Relaxed point defects in AgCd2AlTe4 (I-42m)

Each is one defect in a periodic cell, named by the atoms that it adds and removes. Nearby atoms may have rearranged, and its site needn't be the most stable one. Unless it was free, the lattice is the bulk crystal's, which may come from another functional.

One interstitial H atom (Ag6Al6Cd12HTe24, charge +1), loosely relaxed in r2SCAN+rVV10:
49
Lattice="3.2152 -9.6457 -6.2629 3.2152 9.6457 -6.2629 9.6457 -3.2152 6.2629" pbc="T T T"
Cd 6.407 -3.243 -9.402
Te 7.706 1.354 -7.937
Te 4.842 -1.561 -7.759
Te 7.934 -4.907 -7.737
Te 11.29 -1.572 -7.708
Te 4.84 4.919 -7.715
H 8.627 2.358 -6.862
Al 6.39 -6.432 -6.272
Ag 9.592 -3.25 -6.268
Ag 16.052 -3.216 -6.255
Al 6.285 -0.094 -6.16
Te 7.955 -7.933 -4.796
Te 4.891 -4.858 -4.803
Te 11.303 -4.882 -4.804
Te 7.944 -1.553 -4.791
Te 14.35 -1.548 -4.805
Te 4.828 1.545 -4.773
Te 11.296 1.489 -4.769
Te 7.888 4.894 -4.765
Te 4.862 7.965 -4.787
Cd 3.069 -6.272 -3.253
Cd 6.542 -9.722 -3.212
Cd 9.663 -6.434 -3.143
Cd 6.38 -3.183 -3.105
Cd 12.805 -3.206 -3.124
Cd 3.149 -0.003 -3.109
Cd 9.582 -0.013 -3.101
Cd 6.394 3.172 -3.093
Cd 12.815 3.238 -3.133
Cd 9.627 6.424 -3.129
Te 11.161 -8.11 -1.469
Te 8.143 -4.698 -1.527
Te 11.167 -1.656 -1.462
Te 4.728 -1.648 -1.453
Te 1.629 1.682 -1.459
Te 11.161 4.763 -1.46
Te 8.086 1.676 -1.448
Al 9.624 -9.647 -0.026
Ag 12.815 -6.434 0.001
Al 3.19 -3.191 -0.014
Al 9.64 -3.185 0.014
Ag 6.408 0.012 0.017
Ag 12.824 0.013 -0.002
Al 9.63 3.223 0.007
Ag 6.709 -6.121 0.307
Te 11.151 -4.755 1.47
Te 8.072 -1.68 1.474
Te 11.149 1.674 1.473
Cd 9.614 -0.003 3.128

One interstitial H atom (Ag6Al6Cd12HTe24, charge -1), loosely relaxed in r2SCAN+rVV10:
49
Lattice="3.2152 -9.6457 -6.2629 3.2152 9.6457 -6.2629 9.6457 -3.2152 6.2629" pbc="T T T"
Cd 6.299 -3.12 -9.258
Te 8.007 1.568 -7.909
Te 7.942 -4.918 -7.786
Te 11.31 -1.562 -7.788
Te 4.872 4.857 -7.793
Te 5.098 -1.319 -7.56
Ag 3.313 -3.076 -6.431
Al 6.423 -6.433 -6.289
Ag 9.693 -3.319 -6.338
Al 12.839 -0.023 -6.29
Al 6.396 6.383 -6.287
Al 6.967 0.558 -5.698
Te 4.838 -4.892 -4.873
Te 7.96 -7.986 -4.824
Te 11.349 -4.901 -4.77
Te 7.989 -1.707 -4.819
Te 14.313 -1.602 -4.818
H 7.861 1.462 -4.754
Te 11.262 1.486 -4.848
Te 4.699 1.56 -4.801
Te 7.933 4.825 -4.847
Te 4.833 7.884 -4.819
Cd 6.41 -9.719 -3.226
Cd 3.16 -6.457 -3.244
Cd 9.646 -6.459 -3.154
Cd 6.377 -3.274 -3.151
Cd 9.565 -0.075 -3.187
Cd 6.377 3.115 -3.188
Cd 12.8 3.152 -3.186
Cd 9.595 6.362 -3.18
Cd 3.137 -0.057 -3.135
Cd 12.938 -3.343 -2.998
Te 8.132 -4.744 -1.502
Te 4.723 -1.714 -1.487
Te 11.179 -1.689 -1.497
Te 1.638 1.647 -1.456
Te 8.088 1.638 -1.469
Te 11.144 4.698 -1.501
Te 11.188 -8.099 -1.449
Ag 6.431 -6.444 -0.134
Al 9.659 -3.209 -0.016
Ag 6.419 -0.048 -0.011
Ag 12.76 0.071 -0.05
Al 9.612 3.176 0.008
Ag 12.806 6.38 -0.013
Te 11.147 -4.815 1.432
Te 8.096 -1.714 1.477
Te 11.166 1.703 1.514
Cd 9.622 -0.009 3.138

One interstitial H atom (Ag6Al6Cd12HTe24, atomic moments summing to 0.5 μB), loosely relaxed in r2SCAN+rVV10:
49
Lattice="3.2152 -9.6457 -6.2629 3.2152 9.6457 -6.2629 9.6457 -3.2152 6.2629" pbc="T T T"
Cd 6.317 3.252 -9.467
Cd 6.374 -3.211 -9.388
Cd 9.621 -0.056 -9.438
Te 7.63 1.271 -7.972
Te 7.925 -4.914 -7.757
Te 4.721 -1.664 -7.714
Te 11.247 -1.545 -7.716
Te 4.896 4.903 -7.711
H 8.932 2.366 -6.66
Al 6.39 -6.428 -6.265
Ag 9.571 -3.241 -6.267
Al 6.255 -0.119 -6.275
Al 12.801 -0.019 -6.261
Ag 3.22 3.251 -6.244
Al 6.415 6.45 -6.247
Te 7.915 -7.963 -4.781
Te 4.871 -4.895 -4.774
Te 11.286 -4.894 -4.811
Te 14.336 -1.57 -4.825
Te 7.906 -1.537 -4.813
Te 4.846 1.521 -4.79
Te 7.931 4.937 -4.759
Te 4.827 7.953 -4.815
Te 11.357 1.531 -4.738
Cd 9.635 -6.453 -3.151
Cd 9.589 0.018 -3.159
Cd 6.371 -3.178 -3.121
Cd 12.818 -3.227 -3.122
Cd 3.176 0.009 -3.111
Cd 6.412 3.198 -3.146
Cd 12.864 3.221 -3.088
Cd 9.61 6.467 -3.113
Te 8.222 -4.609 -1.554
Te 11.119 -8.146 -1.474
Te 11.205 -1.597 -1.487
Te 1.631 1.685 -1.464
Te 8.072 1.678 -1.469
Te 11.147 4.757 -1.482
Te 4.728 -1.648 -1.443
Al 9.691 -3.125 0.003
Ag 6.403 0.023 0.02
Al 9.615 3.223 -0.01
Ag 12.817 6.429 -0.022
Ag 12.723 -6.516 0.067
Ag 6.787 -6.052 0.205
Te 11.143 -4.725 1.492
Te 8.082 -1.663 1.471
Te 11.142 1.681 1.462
Cd 9.615 0.006 3.13

One interstitial Zn atom (Ag12Al12Cd24Te48Zn, charge +2), relaxed in r2SCAN+rVV10:
97
Lattice="-9.6457 -9.6457 -6.2629 9.6457 -9.6457 -6.2629 6.4305 -6.4305 12.5257" pbc="T T T"
Te -1.678 -17.59 -11.052
Cd -0.009 -16.097 -9.356
Te 4.989 -14.361 -7.796
Te 1.583 -17.733 -7.713
Te -1.536 -14.392 -7.734
Al 0.017 -19.271 -6.268
Ag -3.208 -16.07 -6.273
Ag 3.32 -16.073 -6.271
Al 0.015 -12.878 -6.275
Al 6.423 -12.717 -6.26
Te -4.924 -8.032 -4.859
Te 1.556 -20.841 -4.835
Te -1.527 -17.746 -4.815
Te -4.888 -14.401 -4.806
Te 1.584 -14.414 -4.828
Te -1.529 -11.331 -4.805
Te 4.858 -11.27 -4.77
Te 1.58 -7.891 -4.826
Te 4.992 -17.787 -4.738
Te 7.88 -14.341 -4.721
Cd -3.205 -6.435 -3.389
Cd 0.179 -9.718 -3.287
Cd -0.002 -16.053 -3.175
Cd -3.2 -12.89 -3.145
Cd 3.18 -12.844 -3.132
Cd -6.461 -9.656 -3.14
Cd 6.435 -9.603 -3.13
Cd 3.234 -6.385 -3.106
Cd 3.049 -19.363 -3.004
Cd 9.817 -12.783 -2.985
Cd 6.433 -16.07 -2.875
Te 4.766 -20.957 -1.478
Te -1.667 -14.548 -1.483
Te -4.78 -11.223 -1.503
Te 8.111 -11.165 -1.474
Te -1.751 -8.161 -1.543
Te 4.75 -8.091 -1.469
Te 8.162 -17.674 -1.419
Te 1.648 -17.555 -1.445
Te 4.712 -14.475 -1.41
Te 1.66 -11.185 -1.44
Te 1.635 -4.773 -1.439
Ag 6.424 -25.676 0.016
Al 3.215 -22.487 0.003
Ag 6.418 -19.303 0.025
Al 3.218 -16.07 0.046
Al 9.657 -16.092 0.045
Ag 0.009 -12.909 -0.001
Ag 6.448 -12.825 0.027
Al -3.21 -9.785 -0.006
Al 3.212 -9.62 -0.004
Zn -3.184 -6.432 -0.009
Ag -0.119 -6.42 0.003
Al 3.213 -3.235 -0.006
Te 8.083 -21.035 1.448
Te -1.666 -17.61 1.45
Te 1.638 -8.078 1.431
Te 1.662 -1.675 1.438
Te 1.682 -20.949 1.467
Te 4.769 -17.613 1.482
Te 11.219 -17.628 1.494
Te 1.682 -14.536 1.498
Te 8.116 -14.532 1.464
Te -1.643 -11.228 1.485
Te 4.745 -11.154 1.467
Cd 9.483 -19.22 3.003
Cd 3.22 -19.29 3.13
Cd 0.001 -16.089 3.126
Cd 6.445 -16.067 3.129
Cd 12.87 -16.037 3.137
Cd -3.228 -12.886 3.129
Cd 3.237 -12.853 3.124
Cd 9.659 -12.852 3.113
Cd 0.045 -9.66 3.116
Cd 6.445 -9.631 3.111
Cd 3.236 -6.456 3.088
Te 1.525 -17.775 4.786
Te 7.982 -17.733 4.818
Te -1.543 -14.41 4.775
Te 4.9 -14.401 4.783
Te 11.334 -14.371 4.783
Te 1.559 -11.326 4.794
Te 7.992 -11.303 4.755
Te 4.902 -7.967 4.766
Te 1.575 -4.964 4.816
Ag 3.24 -16.111 6.217
Ag 9.654 -16.028 6.244
Al 0.001 -12.874 6.214
Al 6.448 -12.841 6.199
Ag 3.227 -9.623 6.228
Al 6.435 -6.439 6.242
Ag 9.65 -9.649 6.263
Ag 3.228 -3.251 6.261
Te 4.951 -11.267 7.675
Te 4.905 -4.904 7.717
Cd 6.472 -9.62 9.398
Te 4.786 -8.064 11.047

One interstitial Zn atom (Ag12Al12Cd24Te48Zn), relaxed in r2SCAN+rVV10:
97
Lattice="-9.6457 -9.6457 -6.2629 9.6457 -9.6457 -6.2629 6.4305 -6.4305 12.5257" pbc="T T T"
Te -1.647 -17.596 -11.082
Cd 0.001 -16.047 -9.409
Te 4.864 -14.419 -7.907
Te 1.491 -17.806 -7.783
Te -1.548 -14.405 -7.732
Ag 3.165 -16.139 -6.412
Al -0.012 -12.858 -6.279
Ag -3.208 -16.067 -6.239
Al 6.242 -13.036 -6.062
Te 1.542 -20.823 -4.807
Te 4.917 -17.776 -4.79
Te 1.522 -14.391 -4.787
Te 8.125 -14.409 -4.775
Te -7.945 -11.289 -4.833
Te -1.539 -11.317 -4.804
Te 4.872 -11.149 -4.781
Te -4.896 -7.996 -4.829
Te 1.524 -7.965 -4.794
Zn 4.647 -14.647 -4.748
Cd -3.175 -6.463 -3.229
Cd 3.189 -19.283 -3.127
Cd -0.008 -16.093 -3.12
Cd 6.527 -16.028 -3.092
Cd -3.203 -12.874 -3.145
Cd 3.271 -12.764 -3.1
Cd 9.734 -12.811 -3.124
Cd -6.397 -9.665 -3.134
Cd -0.007 -9.642 -3.13
Cd 6.468 -9.555 -3.106
Cd 3.224 -6.435 -3.149
Te 4.738 -20.963 -1.492
Te 1.678 -17.604 -1.453
Te -1.68 -14.55 -1.464
Te -4.747 -11.217 -1.462
Te 8.104 -11.186 -1.486
Te -1.684 -8.1 -1.477
Te 1.693 -4.738 -1.505
Te 8.113 -17.638 -1.433
Te 4.763 -14.529 -1.385
Te 1.649 -11.187 -1.443
Te 4.739 -8.086 -1.441
Ag 6.39 -19.299 0.004
Al 3.212 -16.079 0.041
Al 9.665 -16.07 -0.006
Ag -6.403 -12.885 0.049
Ag -0.004 -12.891 0.02
Ag 6.469 -12.844 0.039
Al -3.204 -9.67 -0.015
Al 3.211 -9.652 0.01
Al 9.622 -9.665 0.003
Ag 0.076 -6.46 -0.049
Al 3.219 -3.224 -0.009
Te 8.091 -20.976 1.427
Te 11.212 -17.592 1.45
Te 4.744 -17.627 1.495
Te 1.659 -14.558 1.503
Te 8.125 -14.548 1.475
Te -1.676 -11.2 1.47
Te 4.756 -11.184 1.476
Te 1.678 -8.121 1.488
Te 8.104 -8.115 1.476
Te 4.745 -4.755 1.475
Cd 9.607 -19.246 3.034
Cd 3.19 -19.32 3.122
Cd 6.438 -16.078 3.132
Cd -3.226 -12.872 3.13
Cd 3.214 -12.864 3.128
Cd 9.662 -12.857 3.115
Cd -0.011 -9.655 3.138
Cd 6.429 -9.648 3.144
Cd 3.216 -6.431 3.139
Cd 12.913 -16.159 3.202
Cd -0.029 -16.099 3.151
Te 1.543 -17.767 4.787
Te 7.975 -17.761 4.785
Te -1.574 -14.425 4.8
Te 4.907 -14.39 4.785
Te 11.35 -14.391 4.751
Te 1.53 -11.337 4.792
Te 7.989 -11.325 4.779
Te 4.897 -7.969 4.796
Te 1.563 -4.881 4.808
Ag 3.225 -16.075 6.231
Ag 9.614 -15.995 6.196
Al -0.014 -12.884 6.243
Al 12.862 -12.865 6.247
Al 6.445 -12.849 6.249
Ag 3.214 -9.653 6.252
Ag 9.627 -9.627 6.268
Al 6.433 -6.441 6.276
Te 4.921 -11.303 7.707
Te 11.313 -11.333 7.703
Te 7.94 -7.993 7.757
Te 4.889 -4.937 7.769
Cd 6.362 -9.607 9.46
Te 4.628 -8.246 11.181
Ag 6.352 -6.502 12.459

One interstitial Zn atom (Ag12Al12Cd24Te48Zn, charge +1, atomic moments summing to 0.6 μB), relaxed in r2SCAN+rVV10:
97
Lattice="-9.6457 -9.6457 -6.2629 9.6457 -9.6457 -6.2629 6.4305 -6.4305 12.5257" pbc="T T T"
Cd -0.012 -16.075 -9.391
Te 4.902 -14.396 -7.783
Te 1.534 -17.757 -7.726
Te -1.551 -14.405 -7.736
Al -6.422 -12.862 -6.255
Al 6.458 -12.853 -6.278
Al -0.036 -12.833 -6.296
Ag -9.636 -9.642 -6.255
Ag 3.177 -16.109 -6.23
Te 4.92 -17.797 -4.754
Te 1.491 -14.365 -4.76
Te 7.999 -14.417 -4.801
Te -1.546 -11.318 -4.787
Te 4.891 -11.309 -4.803
Te -4.903 -7.991 -4.795
Te 1.541 -7.966 -4.786
Te 7.972 -7.974 -4.791
Zn 4.69 -14.602 -4.721
Cd -3.185 -6.476 -3.182
Cd 3.18 -19.324 -3.094
Cd -0.036 -16.108 -3.096
Cd -3.222 -12.863 -3.129
Cd 9.669 -12.854 -3.116
Cd 3.149 -12.754 -3.052
Cd -6.429 -9.658 -3.127
Cd -0.013 -9.627 -3.147
Cd 6.443 -9.626 -3.111
Cd 3.219 -6.428 -3.132
Cd 6.523 -16.122 -3.044
Te 4.753 -20.978 -1.458
Te 1.67 -17.616 -1.459
Te -1.686 -14.532 -1.463
Te 4.745 -14.531 -1.454
Te -4.762 -11.192 -1.464
Te 8.119 -11.179 -1.471
Te -1.675 -8.1 -1.463
Te 4.75 -8.104 -1.468
Te 1.689 -4.748 -1.469
Te 8.139 -17.652 -1.416
Te 1.634 -11.14 -1.415
Ag 6.42 -19.312 0.024
Al 3.196 -16.091 0.027
Al 9.667 -16.069 0.026
Ag -0.02 -12.868 0.023
Ag 6.441 -12.851 0.007
Ag 12.861 -12.866 0.008
Al -3.192 -9.677 -0.025
Al 3.23 -9.623 0.028
Al 9.643 -9.65 0.024
Ag 0.038 -6.447 -0.017
Ag 6.425 -6.43 0.004
Te 8.106 -20.99 1.476
Te -1.67 -17.614 1.474
Te 4.759 -17.614 1.475
Te 11.206 -17.616 1.484
Te -4.751 -14.535 1.473
Te 1.678 -14.527 1.478
Te 8.105 -14.538 1.471
Te -1.685 -11.182 1.499
Te 4.755 -11.189 1.475
Te 11.184 -11.194 1.473
Te 1.688 -8.097 1.5
Te 8.096 -8.108 1.471
Te 4.755 -4.757 1.478
Te 1.678 -1.678 1.473
Cd 3.207 -19.288 3.132
Cd 9.606 -19.264 3.1
Cd 0.001 -16.079 3.135
Cd 6.425 -16.069 3.129
Cd 12.872 -16.064 3.136
Cd -3.221 -12.874 3.149
Cd 3.222 -12.865 3.141
Cd 9.641 -12.862 3.141
Cd 0.025 -9.663 3.14
Cd 6.429 -9.647 3.142
Cd 3.23 -6.42 3.151
Te 1.537 -17.756 4.795
Te 7.966 -17.746 4.791
Te -1.535 -14.405 4.795
Te 4.894 -14.405 4.796
Te 11.328 -14.4 4.796
Te 1.55 -11.333 4.806
Te 7.968 -11.323 4.797
Te 4.897 -7.968 4.8
Te 1.54 -4.894 4.802
Ag 3.212 -16.078 6.254
Ag 9.635 -16.061 6.25
Al 0.003 -12.872 6.261
Al 6.434 -12.866 6.258
Al 12.854 -12.862 6.276
Ag 9.642 -9.652 6.27
Ag 3.223 -9.646 6.261
Al 6.431 -6.436 6.273
Te 4.9 -11.32 7.731
Te 11.321 -11.32 7.739
Cd 6.448 -9.65 9.389
Te 4.772 -8.104 11.053

One interstitial O atom (Ag6Al6Cd12OTe24, charge +2), loosely relaxed in r2SCAN+rVV10:
49
Lattice="3.2152 -9.6457 -6.2629 3.2152 9.6457 -6.2629 9.6457 -3.2152 6.2629" pbc="T T T"
Ag 6.431 0.007 -12.453
Cd 6.55 -3.195 -9.288
Cd 9.635 -0.058 -9.288
Cd 6.378 3.242 -9.306
Te 7.989 -4.999 -7.66
Te 4.87 -1.568 -7.718
Te 11.385 -1.63 -7.698
Te 7.949 1.539 -7.714
Te 4.809 4.983 -7.701
Ag 9.385 -2.989 -6.49
Ag 3.412 3 -6.499
Al 6.4 0.01 -6.275
Al 12.871 -0.017 -6.251
Al 6.385 -6.461 -6.168
Ag 3.24 -3.253 -6.227
Al 6.417 6.461 -6.235
Te 11.322 1.547 -4.859
Te 7.925 -8.04 -4.752
Te 7.88 -1.536 -4.76
Te 14.419 -1.515 -4.77
Te 4.862 1.501 -4.757
Te 7.945 4.873 -4.837
Te 4.887 7.977 -4.751
Te 4.851 -4.913 -4.735
Te 11.641 -5.246 -4.599
O 12.572 -6.773 -3.63
Cd 9.637 0.02 -3.25
Cd 6.417 3.226 -3.195
Cd 6.372 -3.232 -3.095
Cd 12.915 -3.122 -3.064
Cd 3.202 -0.05 -3.107
Cd 9.475 -6.541 -3.02
Te 8.077 1.645 -1.572
Te 11.285 4.875 -1.62
Te 11.218 -8.12 -1.46
Te 8.093 -4.72 -1.46
Te 11.115 -1.623 -1.5
Te 4.747 -1.674 -1.437
Te 1.706 1.625 -1.421
Al 9.715 3.259 -0.426
Ag 6.427 -6.423 -0.034
Al 9.659 -3.214 -0.002
Ag 6.404 0.058 -0.021
Te 11.226 -4.736 1.415
Te 8.1 -1.639 1.389
Te 10.892 1.957 1.656
Cd 9.665 -6.417 3.006
Cd 6.41 -3.195 2.984
Cd 9.577 -0.21 3.239

One interstitial O atom (Ag6Al6Cd12OTe24, charge -1, atomic moments summing to 0.7 μB), loosely relaxed in r2SCAN+rVV10:
49
Lattice="3.2152 -9.6457 -6.2629 3.2152 9.6457 -6.2629 9.6457 -3.2152 6.2629" pbc="T T T"
Cd 6.41 -3.162 -9.398
Cd 6.511 3.315 -9.19
Te 8.097 1.373 -7.87
Te 8.022 -4.835 -7.767
Te 4.909 -1.524 -7.659
Te 11.395 -1.456 -7.533
Te 5.108 5.091 -7.549
Al 6.48 -6.387 -6.276
Al 6.509 0.037 -6.263
Ag 3.336 3.343 -6.341
Ag 3.226 -3.2 -6.199
Ag 9.679 -3.203 -6.208
Te 8.109 4.558 -4.977
Te 4.53 8.101 -4.985
Te 7.985 -7.956 -4.81
Te 4.93 -4.895 -4.772
Te 8.004 -1.505 -4.75
Te 4.931 1.569 -4.825
Te 11.369 -4.877 -4.739
Te 14.478 -1.431 -4.636
Te 11.457 1.607 -4.64
Cd 6.564 -9.989 -3.365
Cd 3.266 0.009 -3.164
Cd 9.66 -6.45 -3.129
Cd 6.433 -3.186 -3.107
Cd 12.906 -3.187 -3.083
Cd 9.699 0.031 -3.104
Cd 6.489 3.22 -3.134
Cd 12.962 3.284 -2.896
Te 11.049 4.906 -1.595
Te 8.155 -4.729 -1.477
Te 4.783 -1.631 -1.485
Te 1.73 1.743 -1.525
Te 11.222 -8.087 -1.434
Te 11.236 -1.637 -1.416
Te 8.173 1.725 -1.444
Ag 12.649 -12.624 -0.192
Ag 6.63 -6.693 -0.162
Ag 6.467 0.037 -0.059
Al 9.67 -3.186 0.028
Al 9.707 3.307 -0.01
Al 9.727 -9.584 0.135
Al 3.487 -2.934 0.468
Te 11.193 1.701 1.445
Te 11.174 -4.74 1.509
Te 8.097 -1.669 1.467
O 4.19 -2.187 1.902
Cd 6.053 -3.057 2.901
Cd 9.627 0.029 3.096

One interstitial O atom (Ag12Al12Cd24OTe48, charge -2), relaxed in r2SCAN+rVV10:
97
Lattice="-9.6457 -9.6457 -6.2629 9.6457 -9.6457 -6.2629 6.4305 -6.4305 12.5257" pbc="T T T"
Ag -0.008 -19.268 -12.476
Cd -0.046 -16.087 -9.435
Te 1.554 -17.743 -7.871
Te -1.551 -14.402 -7.732
Te 4.87 -14.416 -7.713
Ag 3.153 -16.153 -6.263
Al -0.022 -12.852 -6.25
Al 6.409 -12.864 -6.269
Ag 3.231 -9.674 -6.218
Al 0.543 -18.745 -5.616
Te 4.948 -17.767 -4.804
Te 1.524 -14.356 -4.808
Te 7.953 -14.382 -4.784
Te -1.601 -11.335 -4.807
Te 4.904 -11.338 -4.76
Te -4.915 -7.971 -4.814
Te 1.493 -7.985 -4.818
Te 7.894 -7.982 -4.791
O 1.463 -17.829 -4.494
Cd 2.896 -19.092 -3.311
Cd 0.195 -16.397 -3.315
Cd -6.437 -9.707 -3.17
Cd -0.02 -9.689 -3.155
Cd 6.41 -16.069 -3.124
Cd -3.165 -12.944 -3.07
Cd 3.203 -12.889 -3.122
Cd -3.253 -6.451 -3.115
Cd 3.17 -6.484 -3.129
Cd 9.462 -12.767 -3.025
Cd 6.533 -9.797 -3.04
Te 4.583 -20.873 -1.554
Te -1.602 -14.712 -1.572
Te 8.07 -17.632 -1.458
Te -4.724 -11.203 -1.493
Te 1.626 -11.231 -1.469
Te 4.694 -8.196 -1.533
Te -1.675 -8.129 -1.485
Te 1.649 -4.778 -1.475
Te 4.737 -14.548 -1.435
Te 8.276 -11 -1.297
Te 1.647 -17.638 -1.191
Ag 6.508 -12.758 -0.185
Ag 6.319 -19.337 -0.056
Ag -0.079 -12.975 -0.063
Ag 6.259 -6.368 -0.119
Al 9.625 -16.083 -0.008
Al -3.198 -9.668 0.009
Al 3.178 -9.689 -0.013
Ag -0.042 -6.43 0.017
Al 3.157 -3.222 0.009
Al 3.217 -16.065 0.098
Te 8.061 -20.94 1.447
Te 8.049 -14.541 1.418
Te 11.219 -11.435 1.384
Te 4.716 -11.241 1.435
Te 1.645 -8.14 1.45
Te 7.847 -8.072 1.387
Te 4.763 -17.621 1.533
Te 11.146 -17.601 1.505
Te -4.718 -14.552 1.464
Te 1.654 -14.511 1.525
Te -1.677 -11.248 1.456
Te 4.709 -4.729 1.483
Te 1.612 -1.724 1.486
Cd 3.188 -19.305 3.147
Cd -0.048 -16.068 3.131
Cd 6.458 -16.071 3.148
Cd 12.847 -16.04 3.12
Cd 9.608 -12.893 3.096
Cd 6.364 -9.663 3.1
Cd -0.059 -9.65 3.118
Cd 3.199 -6.473 3.105
Cd 9.617 -19.319 3.152
Cd -3.309 -12.783 3.193
Cd 3.17 -12.816 3.168
Te 1.466 -4.945 4.706
Te 1.479 -17.767 4.79
Te 7.963 -17.749 4.817
Te -1.582 -14.367 4.793
Te 4.866 -14.396 4.78
Te 11.284 -14.41 4.801
Te 1.498 -11.29 4.823
Te 7.931 -11.334 4.766
Te 4.853 -7.987 4.812
Ag 3.275 -3.365 6.124
Ag 3.178 -16.084 6.232
Al 6.399 -12.86 6.246
Al 12.85 -12.854 6.231
Al 6.444 -6.442 6.233
Al -0.039 -12.851 6.273
Ag 3.179 -9.63 6.311
Ag 9.56 -9.741 6.376
Te 4.861 -11.342 7.741
Te 11.309 -11.379 7.775
Te 7.911 -7.991 7.773
Cd 6.367 -9.657 9.43
Te 4.726 -8.079 11.075

One interstitial O atom (Ag12Al12Cd24OTe48), relaxed in r2SCAN+rVV10:
97
Lattice="-9.6457 -9.6457 -6.2629 9.6457 -9.6457 -6.2629 6.4305 -6.4305 12.5257" pbc="T T T"
Cd -0.005 -16.115 -9.346
Te 1.553 -17.768 -7.693
Te -1.547 -14.397 -7.722
Te 4.897 -14.393 -7.689
Ag -3.212 -16.063 -6.245
Ag 3.216 -16.064 -6.225
Al -0.014 -12.859 -6.248
Al 6.279 -12.688 -6.243
Ag -3.201 -9.647 -6.242
Ag 9.632 -9.638 -6.23
Ag 3.318 -22.425 -6.149
O 7.048 -13.415 -4.908
Te 4.688 -11.119 -4.871
Te 4.914 -17.74 -4.76
Te 1.526 -14.388 -4.772
Te -1.536 -11.324 -4.765
Te -4.865 -7.972 -4.756
Te 7.957 -7.963 -4.773
Te 1.492 -7.907 -4.737
Te 8.331 -14.759 -4.345
Cd 3.262 -12.831 -3.18
Cd 6.384 -9.682 -3.176
Cd 3.212 -19.289 -3.136
Cd 0.002 -16.083 -3.12
Cd -3.213 -12.87 -3.112
Cd 0.018 -9.666 -3.095
Cd -6.437 -9.646 -3.129
Cd -3.211 -6.398 -3.102
Cd 3.248 -6.426 -3.099
Cd 6.442 -16.276 -2.905
Cd 9.851 -12.893 -2.888
Te 4.746 -20.971 -1.465
Te 1.679 -17.618 -1.458
Te -1.671 -14.542 -1.456
Te 4.758 -14.532 -1.489
Te -4.729 -11.16 -1.461
Te 1.701 -11.205 -1.451
Te 8.096 -11.194 -1.502
Te -1.665 -8.1 -1.461
Te 1.676 -4.734 -1.476
Te 4.771 -8.116 -1.447
Te 8.183 -17.761 -1.299
Al 3.214 -22.502 0.014
Ag 0.01 -19.291 0.02
Al -3.189 -16.083 0.025
Al 3.206 -16.055 -0.008
Ag 0.003 -12.864 0.017
Ag 6.438 -12.869 -0.005
Al 3.235 -9.663 0.007
Al 9.619 -9.658 -0.005
Al -3.198 -9.631 0.022
Ag 0.08 -6.479 -0.043
Al 3.194 -3.214 0.032
Ag 6.363 -19.368 0.12
Al 9.689 -16.115 0.08
Te 1.685 -20.964 1.486
Te 8.112 -21.019 1.518
Te -1.656 -17.618 1.499
Te 4.726 -17.589 1.483
Te -4.684 -14.531 1.519
Te 1.68 -14.535 1.488
Te 8.114 -14.544 1.471
Te -1.669 -11.181 1.485
Te 4.774 -11.197 1.48
Te 11.16 -11.177 1.481
Te 1.71 -8.133 1.503
Te 8.103 -8.11 1.475
Te 4.745 -4.751 1.487
Te 1.646 -1.694 1.513
Te 11.208 -17.634 1.568
Cd 6.42 -16.059 3.133
Cd 3.237 -12.87 3.144
Cd 9.623 -12.852 3.14
Cd 6.443 -9.651 3.143
Cd 3.206 -19.278 3.153
Cd 9.637 -19.333 3.172
Cd 0.016 -16.078 3.159
Cd 12.911 -16.054 3.152
Cd -3.162 -12.858 3.195
Cd 0.027 -9.683 3.152
Cd 3.254 -6.451 3.156
Te 1.532 -17.758 4.834
Te 7.932 -17.762 4.778
Te -1.509 -14.415 4.844
Te 4.9 -14.396 4.82
Te 11.338 -14.366 4.771
Te 1.568 -11.344 4.82
Te 7.97 -11.319 4.821
Te 4.922 -7.982 4.825
Te 1.705 -4.964 4.983
Ag 9.476 -15.898 6.148
Al 0.028 -12.871 6.301
Al 6.405 -12.829 6.29
Ag 3.188 -9.611 6.278
Te 4.867 -11.29 7.745
Cd 6.405 -9.622 9.401
Te 4.753 -8.09 11.082
